Relaxed structures from a DFT study of one H2O molecule in densified amorphous SiO2

They can include metastable forms, forms that only their symmetry keeps from distorting, and reference structures, such as a clean host or a free molecule. Many lattices were held, and may come from another functional. Learned potentials proposed many of the starting structures, and made any amorphous part.

A cell of the film with one added H2O (2 H, 81 O and 40 Si atoms), relaxed in r2SCAN+rVV10:
123
Lattice="11.391 0.0781 -0.3964 0.078 11.807 0.0343 -0.3978 0.0346 11.3801" pbc="T T T"
Si 10.881 3.824 -0.187
Si 7.004 1.084 -0.114
H 4.082 6.837 -0.095
Si 2.294 4.891 0.117
O 3.042 8.916 0.128
Si 4.137 0.883 0.157
Si 6.583 4.047 0.208
O 7.679 5.255 0.223
O 11.193 2.299 0.286
O 7.324 2.61 0.351
Si 10.645 10.663 0.383
Si 4.476 9.612 0.515
H 5.416 6.555 0.659
O 0.855 10.337 0.722
O 4.013 11.167 0.657
O 2.309 6.299 0.946
O 9.865 9.39 0.991
O 2.87 3.78 1.117
O 7.137 11.796 1.121
O 10.405 4.603 1.166
O 10.164 0.105 1.29
O 5.506 4.167 1.426
O 4.38 1.769 1.498
Si 10.754 1.556 1.662
Si 4.197 3.321 1.901
O 5.081 9.026 1.905
O 8.769 7.403 2.219
O 9.647 2.47 2.423
O 6.29 6.66 2.433
Si 9.247 8.935 2.411
Si 2.313 6.784 2.508
Si 9.756 4.085 2.567
O 1.264 8.017 2.659
Si 7.116 11.301 2.658
O 8.316 4.799 2.752
O 7.993 9.916 2.808
Si 7.811 6.321 2.945
O 0.622 1.299 3.044
O 3.79 7.181 3.032
Si 5.259 7.823 2.965
O 5.598 11.163 3.24
O 2.983 0.298 3.398
O 7.733 0.696 3.455
O 3.93 3.589 3.465
O 1.995 5.507 3.453
O 10.45 8.911 3.518
O 10.687 4.424 3.847
O 0.957 10.553 3.751
Si 1.454 0.253 3.939
Si 0.679 8.958 3.87
Si 4.277 11.329 4.156
Si 2.892 4.478 4.348
O 5.865 8.244 4.425
O 7.859 6.567 4.539
O 3.614 9.918 4.658
Si 7.963 0.737 5.038
O 1.767 3.521 5.001
O 1.503 8.407 5.173
O 9.463 0.251 5.359
O 4.553 0.363 5.461
O 1.418 0.691 5.501
Si 0.249 3.868 5.459
O 3.758 5.234 5.475
Si 6.839 7.411 5.459
O 7.614 2.181 5.681
O 11.068 2.594 5.755
Si 2.767 9.175 5.836
O 7.093 11.413 5.762
O 5.978 6.379 6.332
O 10.037 7.098 6.325
O 7.729 8.365 6.43
O 5.685 3.749 6.491
O 0.374 5.067 6.545
O 10.021 9.738 6.544
Si 4.933 5.181 6.584
O 3.865 8.254 6.633
Si 5.738 11.738 6.594
Si 0.62 1.341 6.76
Si 9.93 11.325 6.788
O 2.099 10.166 6.947
Si 6.698 2.593 6.968
Si 9.27 8.372 6.961
Si 10.671 5.825 7.104
O 5.315 10.383 7.324
O 9.555 4.692 7.429
O -0.133 0.123 7.524
O 5.932 1.241 7.479
Si 4.665 8.993 7.85
O 8.848 11.664 7.943
O 1.432 2.036 7.989
O 4.316 5.356 8.067
O 7.613 3.122 8.185
O 3.107 0.18 8.441
Si 2.465 10.532 8.488
O 9.429 8.249 8.586
O 3.69 2.902 8.726
Si 8.596 4.295 8.664
O 5.778 8.176 8.655
Si 2.685 1.666 8.949
O -0.143 6.301 8.918
O 3.535 9.406 8.927
O 7.752 5.631 9.081
Si 4.041 4.375 9.312
Si 10.479 7.41 9.53
O 7.405 10.058 9.458
Si 8.428 11.287 9.453
O 1.32 10.386 9.616
O 9.415 3.807 9.979
Si 6.429 8.885 9.975
O 7.685 0.756 10.137
O 5.365 4.162 10.205
O 2.821 5.008 10.177
O 9.783 10.907 10.24
Si 7.952 6.336 10.541
O 2.532 1.481 10.581
O 9.566 6.632 10.639
O 0.222 8.218 10.637
O 5.104 1.048 10.657
O 7.246 7.755 10.759
O 5.328 9.625 10.882
O 0.42 4.503 11.044
Si 1.197 9.47 10.965
O 4.646 6.953 11.219

A cell of the film with one added H2O (2 H, 81 O and 40 Si atoms), relaxed in r2SCAN+rVV10:
123
Lattice="11.391 0.0781 -0.3964 0.078 11.807 0.0343 -0.3978 0.0346 11.3801" pbc="T T T"
Si 10.935 3.835 -0.198
Si 6.985 1.063 -0.146
Si 2.342 4.986 0.109
O 3.032 8.891 0.085
Si 4.11 0.879 0.179
O 11.229 2.305 0.271
O 7.327 2.589 0.28
Si 6.599 4.037 0.257
O 7.735 5.196 0.256
Si 10.657 10.662 0.368
Si 4.43 9.605 0.522
O 0.857 10.296 0.684
O 4.001 11.158 0.679
O 3.007 3.857 1.031
O 2.288 6.344 0.985
O 9.853 9.405 0.979
O 7.139 11.792 1.104
O 10.447 4.61 1.157
O 10.201 0.112 1.275
O 4.355 1.764 1.516
O 5.608 4.093 1.538
Si 10.776 1.567 1.645
Si 4.232 3.324 1.916
O 5.044 8.965 1.878
O 8.764 7.42 2.215
O 9.657 2.48 2.391
O 6.3 6.628 2.431
Si 9.249 8.949 2.406
Si 2.312 6.799 2.541
Si 9.783 4.093 2.553
Si 7.12 11.317 2.649
O 1.279 8.046 2.674
O 8.352 4.811 2.756
O 8.003 9.94 2.808
Si 7.82 6.325 2.942
Si 5.263 7.778 2.95
O 0.63 1.327 3.049
O 3.792 7.149 3.088
O 5.595 11.163 3.212
O 2.982 0.321 3.399
O 7.725 0.725 3.443
O 3.888 3.589 3.467
O 1.967 5.519 3.483
O 10.455 8.927 3.51
O 10.703 4.411 3.848
O 0.947 10.582 3.754
Si 1.456 0.276 3.946
Si 0.684 8.985 3.876
Si 4.274 11.324 4.133
Si 2.871 4.484 4.361
O 5.888 8.249 4.391
O 7.881 6.573 4.537
O 3.599 9.911 4.593
Si 7.976 0.756 5.027
O 1.761 3.53 5.041
O 1.513 8.428 5.173
O 9.466 0.238 5.346
Si 6.849 7.423 5.438
O 4.543 0.334 5.455
O 1.414 0.712 5.507
Si 0.234 3.856 5.478
O 3.741 5.235 5.497
O 7.655 2.194 5.703
O 7.092 11.439 5.735
O 11.052 2.585 5.772
Si 2.792 9.191 5.82
O 5.985 6.385 6.308
O 10.014 7.073 6.341
O 7.729 8.38 6.418
O 5.708 3.759 6.471
O 10.043 9.716 6.51
O 0.34 5.047 6.584
Si 4.952 5.185 6.572
O 3.977 8.323 6.552
Si 5.747 11.757 6.581
Si 0.612 1.336 6.773
Si 9.928 11.298 6.77
O 2.169 10.237 6.9
Si 6.714 2.606 6.973
H 1.77 6.731 6.995
Si 9.271 8.369 6.952
Si 10.589 5.779 7.119
O 9.457 4.63 7.342
O 5.392 10.423 7.376
O -0.149 0.118 7.529
O 5.919 1.267 7.457
O 1.687 7.366 7.723
Si 4.706 9.026 7.819
O 8.821 11.585 7.922
O 1.426 2.033 8.003
O 4.346 5.355 8.064
O 7.572 3.115 8.242
O 3.114 0.196 8.47
H 2.123 6.928 8.469
Si 2.483 10.537 8.462
O 11.028 6.215 8.618
O 5.782 8.165 8.636
O 9.413 8.268 8.581
Si 8.597 4.28 8.666
O 3.65 2.942 8.815
O 3.56 9.415 8.885
Si 2.666 1.671 8.985
O 7.783 5.626 9.108
Si 4.026 4.427 9.342
Si 8.424 11.248 9.447
Si 10.417 7.4 9.545
O 7.427 9.999 9.546
O 1.326 10.363 9.575
O 9.483 3.825 9.95
Si 6.406 8.847 9.98
O 7.643 0.717 10.089
O 2.824 5.191 10.135
O 9.795 10.924 10.227
O 5.308 4.279 10.305
O 2.494 1.464 10.611
Si 7.933 6.314 10.583
O 0.232 8.174 10.572
O 5.069 1.035 10.663
O 9.506 6.732 10.722
O 7.078 7.651 10.797
Si 1.189 9.436 10.914
O 5.26 9.523 10.875
O 0.486 4.509 11.06

A cell of the film with one added H2O (2 H, 81 O and 40 Si atoms), relaxed in r2SCAN+rVV10:
123
Lattice="11.391 0.0781 -0.3964 0.078 11.807 0.0343 -0.3978 0.0346 11.3801" pbc="T T T"
Si 10.954 3.816 -0.207
Si 6.967 1.073 -0.11
Si 4.107 0.891 0.149
O 3.017 8.896 0.115
Si 6.588 4.062 0.194
Si 2.384 4.884 0.188
O 7.75 5.203 0.209
O 11.205 2.28 0.275
O 7.266 2.59 0.406
Si 10.646 10.663 0.384
Si 4.424 9.603 0.532
O 4.005 11.162 0.64
O 0.854 10.344 0.714
O 2.275 6.291 1
O 9.864 9.382 0.974
O 10.449 4.596 1.145
O 7.113 11.774 1.119
O 2.951 3.774 1.182
O 10.164 0.099 1.298
O 5.471 4.268 1.332
O 4.361 1.765 1.471
Si 10.752 1.555 1.653
O 5.012 8.99 1.912
Si 4.315 3.308 1.993
O 8.812 7.365 2.203
O 9.627 2.476 2.389
O 6.312 6.661 2.409
Si 9.256 8.907 2.391
Si 9.771 4.092 2.535
Si 2.295 6.798 2.538
Si 7.115 11.248 2.647
O 8.317 4.782 2.732
O 1.293 8.078 2.656
O 7.966 9.85 2.771
H 6.842 2.438 2.868
Si 7.817 6.313 2.924
Si 5.248 7.776 2.95
O 0.603 1.318 3.062
O 3.789 7.123 3.076
O 5.954 2.58 3.233
O 5.602 11.146 3.244
O 2.976 0.317 3.41
O 7.82 0.6 3.44
O 3.869 3.715 3.497
O 1.895 5.591 3.546
O 10.449 8.922 3.507
O 10.664 4.415 3.841
O 0.945 10.581 3.77
Si 0.68 8.984 3.872
Si 1.447 0.278 3.955
H 6.056 3.116 4.034
Si 4.275 11.338 4.151
Si 2.823 4.546 4.383
O 5.861 8.23 4.405
O 7.863 6.552 4.524
O 3.606 9.931 4.656
Si 7.984 0.701 5.033
O 1.738 3.524 5.008
O 1.49 8.423 5.179
O 9.48 0.252 5.396
Si 6.839 7.407 5.435
O 4.558 0.368 5.457
O 1.402 0.709 5.519
Si 0.224 3.871 5.459
O 3.702 5.261 5.535
O 7.605 2.168 5.629
O 11.038 2.605 5.768
Si 2.76 9.189 5.833
O 7.095 11.402 5.755
O 5.978 6.376 6.315
O 10.036 7.111 6.311
O 5.706 3.757 6.427
O 7.727 8.37 6.403
O 0.373 5.085 6.526
Si 4.925 5.188 6.581
O 3.863 8.274 6.63
O 10.031 9.741 6.564
Si 5.743 11.746 6.586
Si 0.603 1.361 6.774
Si 9.936 11.324 6.825
Si 6.715 2.6 6.941
O 2.092 10.179 6.945
Si 9.261 8.375 6.951
Si 10.672 5.837 7.086
O 5.336 10.397 7.333
O 9.566 4.69 7.388
O 5.946 1.257 7.46
O -0.139 0.146 7.564
Si 4.665 9.013 7.841
O 1.421 2.073 7.989
O 8.821 11.639 7.958
O 7.649 3.117 8.146
O 4.35 5.349 8.077
O 3.093 0.207 8.415
Si 2.461 10.555 8.48
Si 8.639 4.283 8.643
O 5.772 8.175 8.639
O 9.396 8.242 8.58
O 3.685 2.915 8.756
Si 2.667 1.684 8.949
O -0.16 6.304 8.91
O 3.545 9.443 8.92
O 7.793 5.614 9.063
Si 4.075 4.38 9.333
Si 10.467 7.418 9.518
O 7.378 10.063 9.538
Si 8.409 11.292 9.477
O 1.322 10.399 9.611
O 9.491 3.812 9.944
Si 6.419 8.854 9.976
O 7.665 0.77 10.146
O 5.458 4.179 10.141
O 9.774 10.921 10.245
O 2.94 5.058 10.26
Si 7.974 6.303 10.531
O 5.079 1.026 10.64
O 2.497 1.467 10.569
O 9.57 6.651 10.644
O 0.198 8.242 10.611
O 7.178 7.677 10.745
O 5.267 9.459 10.911
Si 1.187 9.473 10.952
O 0.52 4.462 11.052

A cell of the film with one added H2O (2 H, 81 O and 40 Si atoms), relaxed in r2SCAN+rVV10:
123
Lattice="11.391 0.0781 -0.3964 0.078 11.807 0.0343 -0.3978 0.0346 11.3801" pbc="T T T"
Si 7.009 1.066 -0.155
Si 10.94 3.975 -0.12
Si 4.134 0.881 0.143
Si 2.368 5.016 0.122
O 3.012 8.924 0.115
Si 6.608 4.043 0.237
O 7.729 5.225 0.247
O 7.34 2.594 0.284
O 11.296 2.446 0.353
Si 10.636 10.682 0.367
Si 4.434 9.6 0.529
O 4.034 11.163 0.647
O 0.851 10.384 0.69
O 2.959 3.84 1.042
O 2.379 6.37 1.01
O 9.89 9.442 1.061
O 7.132 11.795 1.102
O 10.163 0.209 1.158
O 10.464 4.714 1.249
O 4.36 1.763 1.482
O 5.582 4.107 1.494
Si 10.764 1.617 1.65
Si 4.219 3.32 1.89
O 5.024 8.974 1.9
O 8.719 7.439 2.194
O 9.653 2.526 2.402
Si 9.225 8.953 2.444
O 6.256 6.636 2.457
Si 9.77 4.137 2.606
Si 2.317 6.794 2.574
Si 7.101 11.327 2.649
O 1.232 7.999 2.704
O 8.321 4.825 2.769
O 7.986 9.953 2.829
Si 7.788 6.341 2.937
O 0.601 1.288 3.045
Si 5.239 7.8 2.987
O 3.761 7.205 3.174
O 5.579 11.163 3.213
O 2.964 0.272 3.36
O 7.7 0.739 3.444
O 3.897 3.551 3.448
O 1.991 5.487 3.479
O 10.411 8.885 3.568
O 0.911 10.539 3.717
Si 1.439 0.225 3.909
O 10.674 4.431 3.912
Si 0.638 8.948 3.896
Si 4.261 11.324 4.137
Si 2.888 4.444 4.356
O 5.88 8.274 4.42
O 7.88 6.603 4.528
O 3.595 9.914 4.638
Si 7.963 0.731 5.027
O 1.76 3.494 5.014
O 1.466 8.432 5.208
O 9.451 0.182 5.307
O 4.533 0.356 5.446
Si 6.845 7.427 5.445
O 1.423 0.656 5.466
Si 0.252 3.844 5.496
O 3.784 5.164 5.483
O 7.676 2.16 5.729
O 7.069 11.413 5.726
O 11.067 2.554 5.753
Si 2.759 9.184 5.828
O 5.982 6.377 6.296
O 10.003 7.019 6.337
O 7.73 8.371 6.429
O 5.758 3.743 6.522
O 10.07 9.661 6.472
O 0.396 5.025 6.6
Si 4.971 5.159 6.577
O 3.849 8.243 6.608
Si 5.725 11.731 6.574
Si 0.629 1.296 6.726
Si 9.93 11.244 6.724
Si 9.276 8.332 6.936
O 2.137 10.201 6.942
Si 6.748 2.57 7.009
Si 10.672 5.778 7.139
O 5.316 10.364 7.298
O -0.129 0.051 7.453
O 5.937 1.225 7.471
O 9.591 4.619 7.479
Si 4.658 8.975 7.819
O 1.5 1.966 7.92
O 8.834 11.512 7.885
O 4.36 5.359 8.059
O 7.641 3.071 8.259
O 3.186 0.173 8.468
Si 2.505 10.544 8.484
O 5.758 8.138 8.623
O 9.419 8.259 8.566
Si 8.631 4.25 8.72
O 3.673 2.945 8.787
Si 2.714 1.661 8.942
O -0.16 6.306 8.936
O 3.539 9.386 8.91
O 7.768 5.599 9.082
O 10.57 1.512 9.224
H -0.301 0.672 9.333
Si 4.044 4.429 9.329
Si 8.423 11.235 9.419
Si 10.464 7.433 9.525
O 7.352 10.036 9.479
O 1.336 10.424 9.599
Si 6.403 8.84 9.95
O 7.675 0.705 10.094
H 10.818 1.67 10.148
O 9.435 3.905 10.089
O 2.861 5.162 10.161
O 9.744 10.782 10.222
O 5.345 4.259 10.267
Si 7.954 6.304 10.542
O 5.098 1.044 10.637
O 2.514 1.455 10.57
O 0.205 8.252 10.616
O 9.548 6.686 10.651
O 7.153 7.676 10.744
Si 1.185 9.495 10.944
O 5.258 9.459 10.887
O 0.468 4.648 11.089

A cell of the film with one added H2O (2 H, 81 O and 40 Si atoms), relaxed in r2SCAN+rVV10:
123
Lattice="11.391 0.0781 -0.3964 0.078 11.807 0.0343 -0.3978 0.0346 11.3801" pbc="T T T"
Si 11.008 3.833 -0.27
Si 6.997 1.049 -0.137
O 3.036 8.865 0.078
Si 4.129 0.85 0.178
O 11.306 2.307 0.225
Si 6.574 4.01 0.174
Si 2.389 4.958 0.184
O 7.723 5.177 0.201
O 7.32 2.567 0.323
Si 10.658 10.636 0.33
Si 4.445 9.567 0.497
O 0.86 10.279 0.675
O 4.027 11.123 0.664
O 2.26 6.319 1.049
O 9.857 9.392 0.963
O 10.463 4.602 1.067
O 7.137 11.745 1.086
O 10.208 0.111 1.197
O 2.858 3.791 1.192
O 5.525 4.112 1.419
O 4.354 1.747 1.512
Si 10.796 1.558 1.573
Si 4.208 3.309 1.92
O 5.057 8.935 1.853
O 8.763 7.388 2.132
O 9.643 2.459 2.276
Si 9.784 4.067 2.446
O 6.293 6.598 2.42
Si 9.233 8.914 2.371
Si 2.311 6.78 2.594
Si 7.107 11.267 2.626
O 8.368 4.793 2.706
O 1.263 8.016 2.712
O 7.976 9.882 2.779
Si 7.828 6.304 2.889
Si 5.269 7.759 2.936
O 0.609 1.299 3.028
O 3.792 7.161 3.119
O 5.582 11.126 3.196
O 2.962 0.272 3.374
O 7.738 0.661 3.415
O 3.975 3.591 3.498
O 10.413 8.894 3.503
O 2.01 5.51 3.561
O 10.742 4.333 3.721
O 0.914 10.551 3.75
Si 1.434 0.244 3.918
Si 0.64 8.957 3.889
Si 4.263 11.299 4.117
Si 2.936 4.46 4.397
O 5.898 8.253 4.367
O 7.922 6.598 4.476
O 3.59 9.892 4.618
Si 7.979 0.704 4.998
O 1.801 3.497 5.045
O 1.451 8.417 5.206
O 9.483 0.232 5.333
O 4.555 0.332 5.419
Si 0.25 3.848 5.379
Si 6.883 7.431 5.387
O 1.407 0.681 5.481
O 3.773 5.178 5.578
O 7.644 2.143 5.651
O 7.101 11.382 5.713
O 11.095 2.613 5.769
Si 2.753 9.169 5.81
O 6.04 6.374 6.245
O 9.993 7.12 6.257
O 0.292 5.119 6.394
O 7.731 8.415 6.369
O 5.769 3.733 6.477
O 10.069 9.742 6.525
Si 5.748 11.71 6.545
Si 5.039 5.171 6.6
O 3.848 8.226 6.586
Si 0.639 1.339 6.747
Si 9.942 11.326 6.773
Si 9.263 8.398 6.917
O 2.121 10.184 6.92
Si 6.747 2.549 6.953
Si 10.598 5.825 7.006
O 9.514 4.661 7.31
O 5.321 10.353 7.275
O 5.945 1.207 7.436
O -0.142 0.16 7.539
H 2.146 5.31 7.504
H 1.804 3.824 7.843
Si 4.67 8.962 7.791
O 8.825 11.616 7.91
O 1.516 2.022 7.957
O 4.552 5.39 8.115
O 7.683 3.031 8.175
O 2.151 4.655 8.214
O 3.145 0.144 8.446
O 9.398 8.252 8.542
Si 2.487 10.505 8.467
Si 8.646 4.24 8.61
O 5.786 8.139 8.584
O 3.761 2.849 8.836
O -0.222 6.273 8.832
O 3.546 9.363 8.879
Si 2.744 1.622 8.978
O 7.789 5.558 9.045
Si 4.008 4.412 9.295
Si 8.418 11.247 9.427
Si 10.448 7.39 9.468
O 7.39 10.017 9.476
O 1.331 10.351 9.578
O 9.562 3.796 9.874
Si 6.42 8.821 9.925
O 7.671 0.712 10.106
O 5.393 4.159 10.169
O 9.788 10.864 10.185
O 3.102 5.173 10.425
Si 7.951 6.261 10.509
O 2.511 1.41 10.595
O 9.547 6.638 10.6
O 0.22 8.174 10.556
O 5.087 1 10.662
O 7.155 7.64 10.706
O 5.27 9.456 10.846
Si 1.196 9.414 10.913
O 0.555 4.527 10.985

A cell of the film with one added H2O (2 H, 81 O and 40 Si atoms), relaxed in r2SCAN+rVV10:
123
Lattice="11.391 0.0781 -0.3964 0.078 11.807 0.0343 -0.3978 0.0346 11.3801" pbc="T T T"
Si 6.916 1.077 -0.18
Si 10.98 3.895 -0.169
Si 2.339 5.125 0.104
O 3.002 8.935 0.102
Si 4.042 0.881 0.184
O 7.281 2.605 0.214
Si 6.595 4.073 0.24
O 11.309 2.381 0.334
O 7.774 5.193 0.259
Si 10.631 10.717 0.376
Si 4.412 9.614 0.55
O 0.838 10.38 0.707
O 4.012 11.166 0.731
O 3.027 3.958 0.965
O 2.214 6.437 1.037
O 9.844 9.456 1.005
O 7.077 11.818 1.085
O 10.465 4.676 1.175
O 10.182 0.183 1.263
O 4.28 1.8 1.5
O 5.618 4.095 1.536
Si 10.776 1.623 1.667
Si 4.207 3.37 1.872
O 4.995 8.99 1.923
O 8.733 7.453 2.228
O 9.633 2.538 2.373
O 6.262 6.66 2.446
Si 9.21 8.985 2.414
Si 9.759 4.149 2.546
Si 2.264 6.872 2.59
Si 7.072 11.337 2.625
O 1.247 8.129 2.744
O 8.323 4.851 2.751
O 7.944 9.958 2.787
Si 7.784 6.358 2.954
Si 5.227 7.802 2.984
O 0.579 1.359 3.128
O 3.755 7.181 3.134
O 5.553 11.189 3.215
O 7.714 0.732 3.408
O 3.827 3.628 3.413
O 2.936 0.348 3.489
O 1.918 5.585 3.517
O 10.39 8.973 3.546
O 10.653 4.467 3.856
O 0.893 10.628 3.864
Si 1.405 0.322 4.037
Si 0.617 9.032 3.951
Si 4.24 11.311 4.147
Si 2.86 4.541 4.336
O 5.855 8.286 4.418
O 7.832 6.59 4.552
O 3.562 9.908 4.637
Si 7.994 0.748 4.985
O 1.717 3.577 4.984
O 9.478 0.219 5.319
O 1.427 8.459 5.256
O 4.567 0.297 5.473
Si 0.201 3.916 5.467
O 3.796 5.217 5.454
Si 6.812 7.45 5.461
O 1.376 0.781 5.597
O 7.698 2.183 5.662
O 7.115 11.421 5.693
O 11.021 2.654 5.785
Si 2.725 9.22 5.861
H 3.816 1.714 6.09
H 2.743 2.8 6.143
O 5.924 6.458 6.348
O 9.993 7.089 6.319
O 7.712 8.41 6.422
O 5.914 3.868 6.484
O 0.377 5.112 6.549
O 10.052 9.719 6.509
O 3.529 2.484 6.611
Si 4.968 5.176 6.574
Si 5.805 11.733 6.582
O 3.827 8.318 6.664
Si 9.896 11.297 6.768
Si 0.533 1.402 6.855
Si 9.253 8.382 6.941
O 2.103 10.259 6.948
Si 6.797 2.617 6.954
Si 10.662 5.845 7.111
O 5.411 10.39 7.344
O 5.976 1.274 7.416
O 9.584 4.68 7.437
O -0.22 0.158 7.57
Si 4.657 9.047 7.86
O 8.765 11.549 7.905
O 4.306 5.312 8.034
O 1.254 2.105 8.139
O 7.714 3.047 8.214
O 3.041 0.308 8.431
Si 2.456 10.638 8.489
O 9.395 8.278 8.57
Si 8.657 4.258 8.688
O 5.71 8.158 8.674
O -0.167 6.344 8.918
O 3.565 9.554 8.931
Si 2.56 1.749 9.04
O 7.776 5.573 9.096
O 3.465 3.063 9.154
Si 3.976 4.557 9.409
Si 8.377 11.24 9.442
Si 10.448 7.453 9.52
O 7.392 9.981 9.548
O 1.3 10.422 9.595
O 9.512 3.825 9.998
Si 6.386 8.823 10
O 7.564 0.703 10.056
O 2.857 5.449 10.186
O 9.749 10.953 10.236
O 5.313 4.42 10.308
O 2.377 1.354 10.644
Si 7.956 6.287 10.553
O 9.542 6.689 10.641
O 0.178 8.273 10.622
O 4.993 1.049 10.651
O 7.114 7.632 10.771
Si 1.169 9.51 10.943
O 5.26 9.479 10.932
O 0.494 4.606 11.043

A cell of the film with one added H2O (2 H, 81 O and 40 Si atoms), relaxed in r2SCAN+rVV10:
123
Lattice="11.6422 0.1301 0.0149 0.13 11.452 -0.1312 0.0149 -0.1336 11.8548" pbc="T T T"
O 8.399 1.827 0.012
Si 2.758 4.292 -0.011
O 10.11 4.656 -0.036
Si 9.214 6.006 0.133
O 0.266 7.142 0.177
Si 2.808 1.473 0.285
Si 11.32 3.628 0.284
O 7.647 5.671 0.349
O 10.282 11.386 0.442
O 4.075 0.522 0.585
O 3.144 5.701 0.697
O 3.207 2.962 0.822
Si 5.694 11.441 0.75
Si 3.616 7.236 0.95
Si 6.722 4.501 1.004
O 1.523 0.912 1.076
O 5.228 7.376 1.084
Si 6.337 8.539 1.304
Si 7.855 1.886 1.532
O 9.696 6.783 1.482
O 5.64 10.009 1.542
O 6.464 1.067 1.684
Si 11.288 7.052 1.683
O 7.682 3.456 1.794
O 11.235 3.301 1.874
Si 10.111 11.471 2.042
O 5.728 4.877 2.242
O 0.312 5.61 2.328
O 2.986 7.811 2.331
O 2.339 10.337 2.388
Si 1.349 0.232 2.514
O 9.026 1.305 2.484
O 7.227 8.096 2.578
O 9.382 10.218 2.749
O 11.576 11.498 2.693
O 11.516 8.211 2.77
Si 11.404 4.409 3.06
Si 2.804 9.096 3.303
O 1.839 1.274 3.652
Si 5.892 4.37 3.789
O 10.011 4.622 3.85
O 5.771 2.762 4.038
O 0.967 3.79 4.001
Si 7.631 7.941 4.138
O 4.163 9.555 4.057
O 7.36 4.751 4.335
O 8.829 6.872 4.393
Si 0.174 8.238 4.352
O 1.69 8.801 4.44
Si 9.396 10.173 4.383
O 11.021 2.04 4.552
Si 0.956 2.285 4.562
O 4.704 5.074 4.614
Si 8.827 5.278 4.718
O 8.084 9.349 4.786
O 5.422 0.275 4.906
O 10.729 9.429 4.92
O 9.142 0.217 5.109
O 6.399 7.493 5.055
O 0.118 6.87 5.233
Si 5.445 1.847 5.328
Si 4.556 10.543 5.278
O 2.305 5.505 5.632
Si 10.203 1.276 5.703
Si 3.869 5.714 5.822
O 4.01 2.265 5.942
O 4.044 7.332 5.91
O 3.237 11.272 5.899
O 1.516 2.149 6.052
O 9.032 4.952 6.312
Si 5.475 7.986 6.278
Si 1.046 6.185 6.387
O 5.317 9.595 6.375
O 11.323 0.456 6.514
Si 2.83 1.349 6.546
O 6.436 2.089 6.568
O 9.464 2.358 6.624
O 0.356 4.938 7.137
H 9.475 6.803 7.189
O 4.425 5.163 7.259
Si 9.129 3.734 7.404
O 1.547 7.241 7.507
O 0.628 9.65 7.604
O 5.981 7.269 7.665
O 10.08 7.345 7.718
H 9.68 8.225 7.777
O 9.797 10.618 7.835
Si 11.385 11.102 7.765
O 2.714 1.287 8.139
Si 6.77 2.183 8.145
O 7.777 3.446 8.23
Si 5.081 6.112 8.411
O 7.423 0.738 8.486
Si 1.253 8.479 8.498
O 10.181 4.045 8.576
Si 0.085 4.374 8.627
Si 8.617 11.089 8.86
O 0.319 0.482 9.006
O 0.983 3.083 9.002
Si 1.532 1.568 9.211
O 5.574 2.547 9.205
O 2.629 9.036 9.174
O 3.953 6.843 9.301
O 5.866 5.153 9.444
O 7.793 9.78 9.385
O 0.285 5.538 9.733
O 0.196 8.132 9.687
O 9.47 0.344 10.034
Si 3.779 8.278 10.021
O 5.213 9.046 9.993
Si 5.247 3.83 10.169
O 3.643 4.043 10.444
Si 11.324 6.969 10.512
Si 6.659 9.561 10.53
O 2.314 1.384 10.613
O 9.699 6.798 10.722
O 6.435 11.033 11.179
O 10.998 2.122 11.333
Si 9.809 1.022 11.411
O 3.236 8.036 11.531
O 5.944 3.673 11.632
O 1.152 3.964 11.72
O 7.169 8.571 11.741
